Relaxed structures from a DFT study of these cases:
- Hf in place of one Ti atom 1.3 Å below the Al-terminated Al3Ti(110) surface
- Hf in place of one Ti atom 4.0 Å below the Al-terminated Al3Ti(110) surface

They can include metastable forms, forms that only their symmetry keeps from distorting, and reference structures, such as a clean host or a free molecule. Many lattices were held, and may come from another functional. Learned potentials proposed many of the starting structures, and made any amorphous part.

A slab (42 Al, 1 Hf and 11 Ti atoms), relaxed in rev-vdW-DF2 with the first 18 atoms held:
54
Lattice="9.1961 0 0 -4.0263 7.6053 0 0 0 24.3" pbc="T T F"
Al 4.598 0 5.5
Al 6.992 1.268 5.5
Al 0.191 2.535 5.5
Al 2.585 3.803 5.5
Al 4.979 5.07 5.5
Al -1.823 6.338 5.5
Ti 0 0 6.854
Al 2.394 1.268 6.854
Ti 4.789 2.535 6.854
Al -2.013 3.803 6.854
Ti 0.381 5.07 6.854
Al 2.776 6.338 6.854
Al 4.598 0 8.209
Al 6.992 1.268 8.209
Al 0.191 2.535 8.209
Al 2.585 3.803 8.209
Al 4.979 5.07 8.209
Al -1.823 6.338 8.209
Al 0 -0.001 9.567
Ti 2.393 1.267 9.634
Al 4.789 2.534 9.56
Ti -2.013 3.803 9.634
Al 0.381 5.07 9.567
Ti 2.775 6.338 9.63
Al 4.596 0.001 10.934
Al 6.991 1.269 10.934
Al 0.19 2.535 10.937
Al 2.585 3.8 10.934
Al 4.98 5.068 10.934
Al -1.823 6.337 10.937
Al 2.391 1.265 12.324
Ti 4.788 2.535 12.254
Al -2.011 3.803 12.324
Ti 0.384 5.072 12.275
Al 2.775 6.337 12.306
Ti 5.165 7.603 12.275
Al 4.584 0.009 13.64
Al 6.99 1.283 13.641
Al 0.189 2.534 13.643
Al 2.584 3.786 13.641
Al 4.99 5.06 13.641
Al -1.825 6.338 13.643
Ti 2.392 1.267 15.038
Ti 7.181 3.802 15.039
Al 4.787 2.534 15.149
Hf 2.773 6.337 15.102
Al 0.036 0.02 15.224
Al 0.34 5.049 15.224
Al 4.551 0.033 16.315
Al 6.987 1.323 16.316
Al 0.188 2.534 16.299
Al 2.585 3.746 16.316
Al 5.021 5.036 16.316
Al -1.826 6.337 16.299

A slab (42 Al, 1 Hf and 11 Ti atoms), relaxed in rev-vdW-DF2 with the first 18 atoms held:
54
Lattice="9.1961 0 0 -4.0263 7.6053 0 0 0 24.3" pbc="T T F"
Al 4.598 0 5.5
Al 6.992 1.268 5.5
Al 0.191 2.535 5.5
Al 2.585 3.803 5.5
Al 4.979 5.07 5.5
Al -1.823 6.338 5.5
Ti 0 0 6.854
Al 2.394 1.268 6.854
Ti 4.789 2.535 6.854
Al -2.013 3.803 6.854
Ti 0.381 5.07 6.854
Al 2.776 6.338 6.854
Al 4.598 0 8.209
Al 6.992 1.268 8.209
Al 0.191 2.535 8.209
Al 2.585 3.803 8.209
Al 4.979 5.07 8.209
Al -1.823 6.338 8.209
Al 4.789 2.534 9.533
Al 0.003 0.001 9.566
Ti 2.399 1.27 9.647
Ti 7.178 3.8 9.647
Al 0.378 5.068 9.566
Ti 2.775 6.338 9.635
Al 7.01 1.257 10.935
Al 0.19 2.535 10.94
Al 2.568 3.814 10.934
Al 4.979 5.091 10.935
Al -1.823 6.338 10.94
Al 0.571 7.585 10.934
Al 2.35 1.245 12.345
Hf 4.788 2.535 12.307
Al -1.97 3.826 12.345
Ti 0.388 5.075 12.273
Al 2.775 6.338 12.338
Ti 5.162 7.602 12.273
Al 7.016 1.249 13.67
Al 0.19 2.536 13.656
Al 2.56 3.822 13.669
Al 4.977 5.102 13.67
Al -1.823 6.338 13.656
Al 0.573 7.575 13.67
Ti 2.404 1.274 15.061
Ti 7.17 3.797 15.061
Ti 2.773 6.338 15.068
Al 0.005 0.004 15.202
Al 0.372 5.067 15.203
Al 4.787 2.536 15.29
Al 6.999 1.256 16.323
Al 0.188 2.535 16.308
Al 2.573 3.814 16.323
Al 4.972 5.084 16.324
Al -1.825 6.338 16.308
Al 0.573 7.592 16.323
